Relaxed surfaces of HgSiI2 (Pmma)

Miller indices refer to the conventional cell with roughly a = 14.9 Å, b = 4.2 Å, c = 10.4 Å. A slab's termination, or an adsorbate's site, needn't be the most stable one. Unless it was free, the lattice is the bulk crystal's, which may come from another functional.

A (301) slab (12 Hg, 24 I and 12 Si atoms), relaxed in r2SCAN+rVV10 with the first 29 atoms held:
48
Lattice="4.0453 0 0 0 33.9321 0 0 0 31.1334" pbc="T T F"
I 0 7.563 11.579
Hg 0 3.68 11.928
Si 2.023 21.097 12.147
I 2.023 0.237 12.534
Si 0 22.224 12.693
I 2.023 11.182 13.289
Hg 2.023 15.09 13.347
I 2.023 18.998 13.405
Si 0 7.956 14.001
I 2.023 29.943 14.16
Si 2.023 9.083 14.547
Hg 0 26.5 14.766
I 0 22.618 15.115
I 0 5.811 15.192
Hg 2.023 2.703 15.567
I 0 33.528 15.941
I 0 16.721 16.019
Hg 0 12.839 16.367
Si 2.023 30.256 16.586
I 2.023 9.396 16.974
Si 0 31.383 17.133
I 2.023 20.341 17.729
Hg 2.023 24.249 17.786
I 2.023 28.157 17.844
Si 0 17.115 18.44
I 2.023 5.17 18.599
Si 2.023 18.242 18.986
Hg 0 1.727 19.205
I 0 31.776 19.554
I 0 32.116 7.192
I 2.023 1.682 8.784
Si 0 32.431 9.62
I 2.023 20.666 9.741
Hg 2.023 5.041 9.828
Si 2.023 33.579 10.151
I 0 30.24 10.733
Hg 0 16.49 11.226
I 0 24.293 11.39
Hg 2.023 27.18 12.17
Hg 2.023 12.096 19.045
I 0 15.036 19.728
Hg 0 22.849 19.908
I 0 8.826 20.472
Si 2.023 5.516 21.025
I 2.023 18.671 21.393
Si 0 6.64 21.597
I 2.023 3.392 22.246
I 0 6.918 24.029

A (102) slab (12 Hg, 24 I and 12 Si atoms), relaxed in r2SCAN+rVV10 with the first 25 atoms held:
48
Lattice="4.0453 0 0 0 31.3015 0 0 0 30.5683" pbc="T T F"
Si 2.023 22.527 11.87
I 2.023 16.894 11.952
I 0 28.357 12.243
I 2.023 24.898 12.472
Hg 2.023 3.31 12.878
I 2.023 13.022 13.284
I 0 9.563 13.512
I 2.023 21.026 13.803
Si 2.023 15.394 13.885
Hg 0 0.041 14.751
I 0 5.767 14.818
Si 0 15.801 15.07
Hg 2.023 27.613 15.284
Si 0 8.123 15.499
I 0 18.158 15.751
Hg 0 23.884 15.817
Si 2.023 8.531 16.683
I 2.023 2.898 16.765
I 0 14.361 17.056
I 2.023 10.902 17.284
Hg 2.023 20.615 17.69
I 2.023 30.328 18.096
I 0 26.869 18.325
I 2.023 7.03 18.616
Si 2.023 1.398 18.698
I 2.023 30.863 7.122
Hg 2.023 16.123 8.443
I 2.023 27.039 8.541
I 0 23.565 8.706
Si 2.023 29.418 9.095
Hg 0 13.974 9.941
I 0 19.756 9.967
Hg 2.023 11.341 10.121
Si 0 29.832 10.273
Si 0 22.108 10.676
I 0 0.903 10.904
Hg 0 4.887 10.979
Hg 0 19.014 19.576
I 0 23.02 19.663
Si 0 1.805 19.89
Hg 2.023 13.004 20.193
Si 0 25.393 20.294
I 0 4.159 20.569
Hg 0 10.464 20.564
Si 2.023 25.807 21.472
I 0 0.358 21.866
I 2.023 28.187 22.026
I 2.023 24.363 23.446

A (302) slab (12 Hg, 24 I and 12 Si atoms), relaxed in r2SCAN+rVV10 with the first 23 atoms held:
48
Lattice="4.0453 0 0 0 42.5268 0 0 0 28.7311" pbc="T T F"
I 0 38.089 11.849
Hg 2.023 19.767 12.343
I 0 1.444 12.837
Si 2.023 25.847 13.085
I 0 29.156 13.497
I 2.023 23.46 13.622
Hg 0 5.241 13.722
I 2.023 13.223 14.004
Si 0 26.747 13.957
Hg 2.023 32.225 14.114
I 2.023 8.701 14.224
Si 0 37.704 14.272
Hg 0 16.682 14.507
I 2.023 40.99 14.607
I 0 35.294 14.732
Si 2.023 38.603 15.144
I 0 20.479 15.392
Hg 2.023 2.157 15.885
I 0 26.362 16.379
Si 2.023 8.238 16.627
I 0 11.547 17.039
I 2.023 5.851 17.164
Hg 0 30.159 17.264
I 2.023 1.17 7.128
I 0 13.323 8.292
Si 2.023 0.833 9.55
I 0 4.128 9.794
I 2.023 41.001 10.174
Si 0 1.754 10.391
Si 0 12.797 10.682
I 2.023 26.219 10.67
Hg 0 21.754 10.767
I 0 10.368 11.053
I 2.023 16.093 11.156
Hg 2.023 6.71 11.431
Si 2.023 13.672 11.589
Hg 2.023 15.24 16.781
Hg 0 0.168 17.463
Si 0 9.137 17.51
I 2.023 38.231 17.559
Si 0 20.182 17.841
I 2.023 23.458 17.971
I 0 17.816 18.462
Si 2.023 21.117 18.665
Hg 2.023 28.314 19.015
I 0 8.704 19.919
Hg 0 25.967 20.183
I 2.023 20.873 21.096

A (001) slab (8 Hg, 16 I and 8 Si atoms), relaxed in r2SCAN+rVV10 with the first 18 atoms held:
32
Lattice="4.0453 0 0 0 14.8003 0 0 0 34.6362" pbc="T T F"
Si 2.023 11.1 12.022
Si 2.023 3.7 12.436
Si 0 11.1 13.275
I 2.023 1.653 13.776
I 2.023 5.747 13.776
I 0 9.093 14.685
I 0 13.108 14.685
Hg 0 3.7 16.609
Hg 2.023 0 17.318
Hg 2.023 7.4 17.318
Hg 0 11.1 18.027
I 0 1.693 19.951
I 0 5.707 19.951
I 2.023 9.053 20.86
I 2.023 13.147 20.86
Si 0 3.7 21.362
Si 2.023 11.1 22.2
Si 2.023 3.7 22.614
Hg 2.023 8.035 7.321
Hg 0 10.505 7.865
I 0 5.66 9.695
I 0 1.655 9.818
I 2.023 13.07 10.59
I 2.023 8.965 10.819
Si 0 3.696 11.173
Si 0 11.096 23.463
I 2.023 1.565 23.817
I 2.023 5.67 24.046
I 0 9.055 24.819
I 0 13.06 24.941
Hg 0 3.105 26.771
Hg 2.023 0.635 27.316

A (101) slab (8 Hg, 16 I and 8 Si atoms), relaxed in r2SCAN+rVV10 with the first 20 atoms held:
32
Lattice="4.0453 0 0 0 17.9622 0 0 0 32.9036" pbc="T T F"
Hg 2.023 5.767 11.671
I 0 17.535 12.735
I 0 8.654 12.882
Si 0 11.107 12.906
Si 2.023 11.817 13.938
I 2.023 14.263 13.882
Hg 0 3.12 14.352
I 2.023 6.413 15.526
Hg 2.023 17.632 15.864
I 2.023 10.889 16.202
Hg 0 14.182 17.377
I 2.023 3.039 17.847
Si 2.023 5.485 17.791
Si 0 6.195 18.823
I 0 8.648 18.847
I 0 17.729 18.993
Hg 2.023 11.535 20.058
I 0 5.34 21.122
I 0 14.421 21.268
Si 0 16.875 21.293
I 2.023 0.581 7.125
Si 2.023 17.697 9.42
I 2.023 15.256 9.536
Si 0 0.456 10.439
I 0 2.907 10.426
I 0 11.957 10.609
I 2.023 2.08 22.058
Hg 0 10.506 22.3
Si 2.023 17.606 22.298
Hg 2.023 4.902 24.401
I 2.023 16.883 24.632
Hg 0 2.565 25.363
